Relaxed structures from a DFT study of CH2CN adsorbed on Si-terminated CoSi2(111)

They can include metastable forms and reference structures, such as a clean host or a free molecule. Learned potentials proposed many of the starting structures, and made any amorphous part.

A slab (C2Co36H2NSi72), relaxed in rev-vdW-DF2 with the first 54 atoms held:
113
Lattice="11.3475 0 0 -5.6737 9.8272 0 0 0 27.5" pbc="T T F"
Si 0 2.184 6
Si 3.783 2.184 6
Si 7.565 2.184 6
Si -1.891 5.46 6
Si 1.891 5.46 6
Si 5.674 5.46 6
Si -3.782 8.735 6
Si 0 8.735 6
Si 3.783 8.735 6
Co 1.891 1.092 6.772
Co 5.674 1.092 6.772
Co 9.456 1.092 6.772
Co 0 4.368 6.772
Co 3.783 4.368 6.772
Co 7.565 4.368 6.772
Co -1.891 7.643 6.772
Co 1.891 7.643 6.772
Co 5.674 7.643 6.772
Si 0 0 7.544
Si 3.783 0 7.544
Si 7.565 0 7.544
Si -1.891 3.276 7.544
Si 1.891 3.276 7.544
Si 5.674 3.276 7.544
Si -3.783 6.552 7.544
Si 0 6.552 7.544
Si 3.783 6.552 7.544
Si 1.891 1.092 9.088
Si 5.674 1.092 9.088
Si 9.456 1.092 9.088
Si 0 4.368 9.088
Si 3.783 4.368 9.088
Si 7.565 4.368 9.088
Si -1.891 7.643 9.088
Si 1.891 7.643 9.088
Si 5.674 7.643 9.088
Co 0 0 9.861
Co 3.783 0 9.861
Co 7.565 0 9.861
Co -1.891 3.276 9.861
Co 1.891 3.276 9.861
Co 5.674 3.276 9.861
Co -3.783 6.552 9.861
Co 0 6.552 9.861
Co 3.783 6.552 9.861
Si 0 2.184 10.633
Si 3.783 2.184 10.633
Si 7.565 2.184 10.633
Si -1.891 5.46 10.633
Si 1.891 5.46 10.633
Si 5.674 5.46 10.633
Si -3.782 8.735 10.633
Si 0 8.735 10.633
Si 3.783 8.735 10.633
Si -1.864 3.257 12.187
Si 1.92 3.277 12.195
Si 5.695 3.262 12.186
Si -3.76 6.544 12.186
Si 0.031 6.541 12.187
Si 3.803 6.542 12.182
Si -1.854 9.813 12.192
Si 1.917 9.807 12.193
Si 5.682 9.803 12.196
Co 0.027 2.167 12.935
Co 3.808 2.17 12.937
Co 7.586 2.17 12.93
Co -1.868 5.447 12.925
Co 5.691 5.45 12.931
Co -3.755 8.732 12.921
Co 1.915 5.468 12.972
Co 0.034 8.718 12.95
Co 3.783 8.71 12.975
Si 1.912 1.082 13.712
Si 5.694 1.077 13.716
Si 9.473 1.08 13.71
Si 0.017 4.36 13.692
Si 3.8 4.362 13.699
Si 7.579 4.354 13.686
Si -1.871 7.632 13.702
Si 5.694 7.633 13.692
Si 1.904 7.639 13.789
Si 3.803 2.175 15.248
Si 7.582 2.177 15.235
Si -1.925 5.426 15.213
Si 5.713 5.439 15.234
Si -3.751 8.727 15.229
Si 0.023 2.184 15.251
Si 1.908 5.479 15.286
Si 0.008 8.71 15.258
Si 3.787 8.697 15.303
Co 1.913 1.081 16.019
Co 5.676 1.067 16.026
Co 9.49 1.081 16.012
Co 7.567 4.34 15.997
Co 0.008 4.38 15.988
Co 3.794 4.365 15.994
Co -1.873 7.622 16.005
Co 5.715 7.635 15.975
Co 1.901 7.686 16.206
Si 7.592 0.122 16.684
Si -1.879 3.268 16.674
Si 1.9 3.264 16.656
Si 5.675 3.258 16.686
Si -3.764 6.535 16.674
Si -5.643 9.817 16.664
Si -1.894 9.808 16.693
Si -0.146 6.466 16.773
Si 3.934 6.495 16.771
N 1.003 6.981 18.03
C 2.226 7.264 18.067
C 3.473 6.959 18.688
H 4.12 7.825 18.866
H 3.468 6.222 19.5

A slab (C2Co36H2NSi72), relaxed in rev-vdW-DF2 with the first 54 atoms held:
113
Lattice="11.3475 0 0 -5.6737 9.8272 0 0 0 27.5" pbc="T T F"
Si 0 2.184 6
Si 3.783 2.184 6
Si 7.565 2.184 6
Si -1.891 5.46 6
Si 1.891 5.46 6
Si 5.674 5.46 6
Si -3.782 8.735 6
Si 0 8.735 6
Si 3.783 8.735 6
Co 1.891 1.092 6.772
Co 5.674 1.092 6.772
Co 9.456 1.092 6.772
Co 0 4.368 6.772
Co 3.783 4.368 6.772
Co 7.565 4.368 6.772
Co -1.891 7.643 6.772
Co 1.891 7.643 6.772
Co 5.674 7.643 6.772
Si 0 0 7.544
Si 3.783 0 7.544
Si 7.565 0 7.544
Si -1.891 3.276 7.544
Si 1.891 3.276 7.544
Si 5.674 3.276 7.544
Si -3.783 6.552 7.544
Si 0 6.552 7.544
Si 3.783 6.552 7.544
Si 1.891 1.092 9.088
Si 5.674 1.092 9.088
Si 9.456 1.092 9.088
Si 0 4.368 9.088
Si 3.783 4.368 9.088
Si 7.565 4.368 9.088
Si -1.891 7.643 9.088
Si 1.891 7.643 9.088
Si 5.674 7.643 9.088
Co 0 0 9.861
Co 3.783 0 9.861
Co 7.565 0 9.861
Co -1.891 3.276 9.861
Co 1.891 3.276 9.861
Co 5.674 3.276 9.861
Co -3.783 6.552 9.861
Co 0 6.552 9.861
Co 3.783 6.552 9.861
Si 0 2.184 10.633
Si 3.783 2.184 10.633
Si 7.565 2.184 10.633
Si -1.891 5.46 10.633
Si 1.891 5.46 10.633
Si 5.674 5.46 10.633
Si -3.782 8.735 10.633
Si 0 8.735 10.633
Si 3.783 8.735 10.633
Si -1.864 3.257 12.19
Si 1.923 3.267 12.194
Si 5.703 3.26 12.19
Si -3.756 6.536 12.19
Si 0.03 6.536 12.178
Si 3.807 6.536 12.179
Si -5.648 9.807 12.191
Si -1.854 9.812 12.19
Si 1.922 9.804 12.192
Co 0.025 2.166 12.934
Co 3.813 2.17 12.937
Co 7.589 2.165 12.945
Co -1.869 5.443 12.945
Co 5.695 5.444 12.946
Co -3.75 8.726 12.925
Co 0.024 8.72 12.944
Co 1.916 5.449 12.964
Co 3.811 8.717 12.952
Si 1.915 1.082 13.702
Si 5.693 1.076 13.713
Si 9.477 1.076 13.711
Si 0.02 4.357 13.681
Si 3.798 4.36 13.701
Si 7.582 4.352 13.699
Si -1.865 7.63 13.698
Si 1.911 7.634 13.702
Si 5.699 7.63 13.69
Si 0.022 2.166 15.247
Si 3.803 2.179 15.249
Si -3.751 8.731 15.232
Si 7.588 2.177 15.256
Si -1.895 5.443 15.255
Si 5.708 5.448 15.261
Si 1.912 5.505 15.293
Si 0.029 8.719 15.269
Si 3.813 8.71 15.278
Co 1.915 1.081 16.005
Co 5.683 1.087 16.022
Co 9.485 1.08 16.019
Co 0.014 4.363 15.962
Co 3.797 4.372 15.995
Co 7.578 4.35 16.01
Co -1.866 7.639 15.995
Co 5.718 7.64 15.976
Co 1.92 7.697 16.064
Si 1.903 3.265 16.63
Si 7.578 0.053 16.669
Si -1.869 3.268 16.669
Si 5.676 3.274 16.681
Si -3.759 6.556 16.664
Si -5.641 9.824 16.673
Si -1.888 9.825 16.681
Si -0.068 6.509 16.751
Si 3.874 6.531 16.764
C 1.856 7.13 17.966
N 0.742 6.632 18.353
C 3.207 6.992 18.546
H 3.677 7.961 18.773
H 3.291 6.281 19.381

A slab (C2Co36H2NSi72), relaxed in rev-vdW-DF2 with the first 54 atoms held:
113
Lattice="11.3475 0 0 -5.6737 9.8272 0 0 0 27.5" pbc="T T F"
Si 0 2.184 6
Si 3.783 2.184 6
Si 7.565 2.184 6
Si -1.891 5.46 6
Si 1.891 5.46 6
Si 5.674 5.46 6
Si -3.782 8.735 6
Si 0 8.735 6
Si 3.783 8.735 6
Co 1.891 1.092 6.772
Co 5.674 1.092 6.772
Co 9.456 1.092 6.772
Co 0 4.368 6.772
Co 3.783 4.368 6.772
Co 7.565 4.368 6.772
Co -1.891 7.643 6.772
Co 1.891 7.643 6.772
Co 5.674 7.643 6.772
Si 0 0 7.544
Si 3.783 0 7.544
Si 7.565 0 7.544
Si -1.891 3.276 7.544
Si 1.891 3.276 7.544
Si 5.674 3.276 7.544
Si -3.783 6.552 7.544
Si 0 6.552 7.544
Si 3.783 6.552 7.544
Si 1.891 1.092 9.088
Si 5.674 1.092 9.088
Si 9.456 1.092 9.088
Si 0 4.368 9.088
Si 3.783 4.368 9.088
Si 7.565 4.368 9.088
Si -1.891 7.643 9.088
Si 1.891 7.643 9.088
Si 5.674 7.643 9.088
Co 0 0 9.861
Co 3.783 0 9.861
Co 7.565 0 9.861
Co -1.891 3.276 9.861
Co 1.891 3.276 9.861
Co 5.674 3.276 9.861
Co -3.783 6.552 9.861
Co 0 6.552 9.861
Co 3.783 6.552 9.861
Si 0 2.184 10.633
Si 3.783 2.184 10.633
Si 7.565 2.184 10.633
Si -1.891 5.46 10.633
Si 1.891 5.46 10.633
Si 5.674 5.46 10.633
Si -3.782 8.735 10.633
Si 0 8.735 10.633
Si 3.783 8.735 10.633
Si -1.857 3.26 12.195
Si 1.918 3.263 12.187
Si 5.7 3.262 12.189
Si -3.745 6.546 12.194
Si 0.025 6.534 12.191
Si 3.815 6.533 12.182
Si -5.646 9.809 12.191
Si -1.883 9.81 12.193
Si 1.916 9.805 12.19
Co 0.032 2.17 12.95
Co 3.8 2.164 12.935
Co 7.59 2.167 12.937
Co -1.862 5.445 12.943
Co 1.911 5.449 12.938
Co 5.718 5.455 12.929
Co 0.007 8.723 12.931
Co 3.809 8.717 12.949
Co -3.771 8.725 12.961
Si 1.914 1.085 13.738
Si 5.688 1.084 13.689
Si 9.485 1.079 13.701
Si 0.032 4.358 13.723
Si 3.809 4.365 13.678
Si 7.588 4.352 13.708
Si -1.882 7.63 13.718
Si 1.905 7.629 13.676
Si 5.684 7.622 13.738
Si 7.629 2.14 15.233
Si 3.797 2.175 15.238
Si 5.731 5.434 15.239
Si -0.014 8.723 15.239
Si 0.024 2.172 15.264
Si -1.862 5.426 15.26
Si 1.953 5.443 15.255
Si -3.799 8.729 15.285
Si 3.796 8.719 15.269
Co 5.689 1.082 15.985
Co 9.5 1.07 16.012
Co 7.594 4.322 16.018
Co 0.056 4.352 16.03
Co 3.868 4.376 15.951
Co -1.906 7.619 16.022
Co 1.875 7.652 15.952
Co 1.924 1.12 16.064
Co 5.647 7.59 16.068
Si -1.851 3.273 16.689
Si -0.008 6.549 16.65
Si 7.566 6.521 16.698
Si -5.646 9.795 16.709
Si -1.874 9.801 16.669
Si 1.899 9.809 16.651
Si 5.78 3.187 16.772
Si 1.918 3.3 16.858
Si 3.684 6.616 16.853
N 4.588 3.861 17.802
C 3.335 4.262 17.918
C 3.131 5.633 18.502
H 2.088 5.89 18.726
H 3.781 5.814 19.368

A slab (C2Co36H2NSi72), relaxed in rev-vdW-DF2 with the first 54 atoms held:
113
Lattice="11.3475 0 0 -5.6737 9.8272 0 0 0 27.5" pbc="T T F"
Si 0 2.184 6
Si 3.783 2.184 6
Si 7.565 2.184 6
Si -1.891 5.46 6
Si 1.891 5.46 6
Si 5.674 5.46 6
Si -3.782 8.735 6
Si 0 8.735 6
Si 3.783 8.735 6
Co 1.891 1.092 6.772
Co 5.674 1.092 6.772
Co 9.456 1.092 6.772
Co 0 4.368 6.772
Co 3.783 4.368 6.772
Co 7.565 4.368 6.772
Co -1.891 7.643 6.772
Co 1.891 7.643 6.772
Co 5.674 7.643 6.772
Si 0 0 7.544
Si 3.783 0 7.544
Si 7.565 0 7.544
Si -1.891 3.276 7.544
Si 1.891 3.276 7.544
Si 5.674 3.276 7.544
Si -3.783 6.552 7.544
Si 0 6.552 7.544
Si 3.783 6.552 7.544
Si 1.891 1.092 9.088
Si 5.674 1.092 9.088
Si 9.456 1.092 9.088
Si 0 4.368 9.088
Si 3.783 4.368 9.088
Si 7.565 4.368 9.088
Si -1.891 7.643 9.088
Si 1.891 7.643 9.088
Si 5.674 7.643 9.088
Co 0 0 9.861
Co 3.783 0 9.861
Co 7.565 0 9.861
Co -1.891 3.276 9.861
Co 1.891 3.276 9.861
Co 5.674 3.276 9.861
Co -3.783 6.552 9.861
Co 0 6.552 9.861
Co 3.783 6.552 9.861
Si 0 2.184 10.633
Si 3.783 2.184 10.633
Si 7.565 2.184 10.633
Si -1.891 5.46 10.633
Si 1.891 5.46 10.633
Si 5.674 5.46 10.633
Si -3.782 8.735 10.633
Si 0 8.735 10.633
Si 3.783 8.735 10.633
Si -1.863 3.249 12.189
Si 1.925 3.257 12.194
Si 5.705 3.256 12.195
Si -3.758 6.527 12.18
Si 0.034 6.533 12.189
Si 3.814 6.534 12.194
Si -5.643 9.81 12.19
Si -1.858 9.817 12.178
Si 1.927 9.822 12.191
Co 0.026 2.167 12.935
Co 7.592 2.175 12.94
Co -1.865 5.426 12.931
Co 1.921 5.444 12.95
Co -3.758 8.72 12.945
Co 0.041 8.731 12.938
Co 3.809 8.725 12.937
Co 3.812 2.168 12.957
Co 5.698 5.439 12.951
Si -1.867 7.628 13.601
Si 1.913 1.077 13.693
Si 5.698 1.084 13.718
Si 9.475 1.083 13.714
Si 0.024 4.349 13.705
Si 3.804 4.354 13.718
Si 7.585 4.359 13.726
Si 1.919 7.633 13.707
Si 5.695 7.63 13.689
Si 0.017 2.168 15.249
Si 3.806 2.171 15.285
Si 7.58 2.19 15.255
Si -1.866 5.414 15.25
Si 1.917 5.445 15.268
Si 5.688 5.439 15.273
Si -3.745 8.714 15.283
Si 0.049 8.745 15.261
Si 3.803 8.733 15.252
Co -1.831 7.606 15.829
Co 1.911 1.073 15.984
Co 5.694 1.089 16.026
Co 9.466 1.094 16.019
Co 0.022 4.34 16.012
Co 3.798 4.354 16.029
Co 7.583 4.381 16.045
Co 1.923 7.639 16.014
Co 5.692 7.628 15.977
Si 0.019 6.539 16.623
Si 7.584 0 16.694
Si -1.883 3.272 16.706
Si 1.901 3.252 16.68
Si 5.697 3.272 16.703
Si -3.749 6.575 16.716
Si 3.805 6.551 16.68
Si -5.669 9.823 16.652
Si -1.867 9.782 16.719
N -3.437 7.258 18.53
C -2.054 9.413 18.738
C -2.839 8.243 18.788
H -1.044 9.252 19.144
H 3.139 0.462 19.194

A slab (C2Co36H2NSi72), relaxed in rev-vdW-DF2 with the first 54 atoms held:
113
Lattice="11.3475 0 0 -5.6737 9.8272 0 0 0 27.5" pbc="T T F"
Si 0 2.184 6
Si 3.783 2.184 6
Si 7.565 2.184 6
Si -1.891 5.46 6
Si 1.891 5.46 6
Si 5.674 5.46 6
Si -3.782 8.735 6
Si 0 8.735 6
Si 3.783 8.735 6
Co 1.891 1.092 6.772
Co 5.674 1.092 6.772
Co 9.456 1.092 6.772
Co 0 4.368 6.772
Co 3.783 4.368 6.772
Co 7.565 4.368 6.772
Co -1.891 7.643 6.772
Co 1.891 7.643 6.772
Co 5.674 7.643 6.772
Si 0 0 7.544
Si 3.783 0 7.544
Si 7.565 0 7.544
Si -1.891 3.276 7.544
Si 1.891 3.276 7.544
Si 5.674 3.276 7.544
Si -3.783 6.552 7.544
Si 0 6.552 7.544
Si 3.783 6.552 7.544
Si 1.891 1.092 9.088
Si 5.674 1.092 9.088
Si 9.456 1.092 9.088
Si 0 4.368 9.088
Si 3.783 4.368 9.088
Si 7.565 4.368 9.088
Si -1.891 7.643 9.088
Si 1.891 7.643 9.088
Si 5.674 7.643 9.088
Co 0 0 9.861
Co 3.783 0 9.861
Co 7.565 0 9.861
Co -1.891 3.276 9.861
Co 1.891 3.276 9.861
Co 5.674 3.276 9.861
Co -3.783 6.552 9.861
Co 0 6.552 9.861
Co 3.783 6.552 9.861
Si 0 2.184 10.633
Si 3.783 2.184 10.633
Si 7.565 2.184 10.633
Si -1.891 5.46 10.633
Si 1.891 5.46 10.633
Si 5.674 5.46 10.633
Si -3.782 8.735 10.633
Si 0 8.735 10.633
Si 3.783 8.735 10.633
Si -1.857 3.257 12.193
Si 1.924 3.257 12.187
Si 5.71 3.259 12.192
Si -3.749 6.533 12.193
Si 0.033 6.532 12.193
Si 3.816 6.534 12.193
Si -5.642 9.811 12.193
Si -1.858 9.808 12.192
Si 1.924 9.81 12.179
Co 0.036 2.172 12.931
Co 3.808 2.171 12.927
Co 7.598 2.17 12.949
Co -1.862 5.442 12.946
Co 1.922 5.435 12.928
Co 5.706 5.445 12.946
Co -3.755 8.719 12.944
Co 0.029 8.717 12.95
Co 3.814 8.72 12.948
Si 1.917 1.08 13.709
Si 5.696 1.081 13.679
Si 9.484 1.081 13.69
Si 0.026 4.355 13.712
Si 3.807 4.354 13.707
Si 7.589 4.355 13.714
Si -1.868 7.63 13.702
Si 1.917 7.626 13.679
Si 5.698 7.631 13.712
Si 0.038 2.179 15.242
Si 3.796 2.178 15.239
Si 1.917 5.432 15.238
Si 7.593 2.164 15.28
Si -1.863 5.442 15.264
Si 5.697 5.446 15.265
Si -3.76 8.727 15.263
Si 0.033 8.727 15.286
Si 3.803 8.729 15.28
Co 1.916 1.086 16.016
Co 5.685 1.09 15.954
Co 9.496 1.091 15.971
Co 0.029 4.356 16.02
Co 3.801 4.353 16.011
Co 7.588 4.356 16.021
Co -1.872 7.63 15.998
Co 1.916 7.614 15.954
Co 5.696 7.633 16.018
Si 0.019 0.002 16.675
Si 3.806 0.001 16.668
Si -1.865 3.263 16.676
Si 1.911 3.268 16.705
Si 5.683 3.261 16.671
Si -3.766 6.544 16.683
Si 0.029 6.544 16.67
Si 3.79 6.537 16.668
Si 1.913 9.82 16.732
C 1.898 9.797 18.687
H 7.585 1.014 19.039
H 2.82 9.299 19.025
C 0.732 9.105 19.173
N -0.231 8.529 19.482
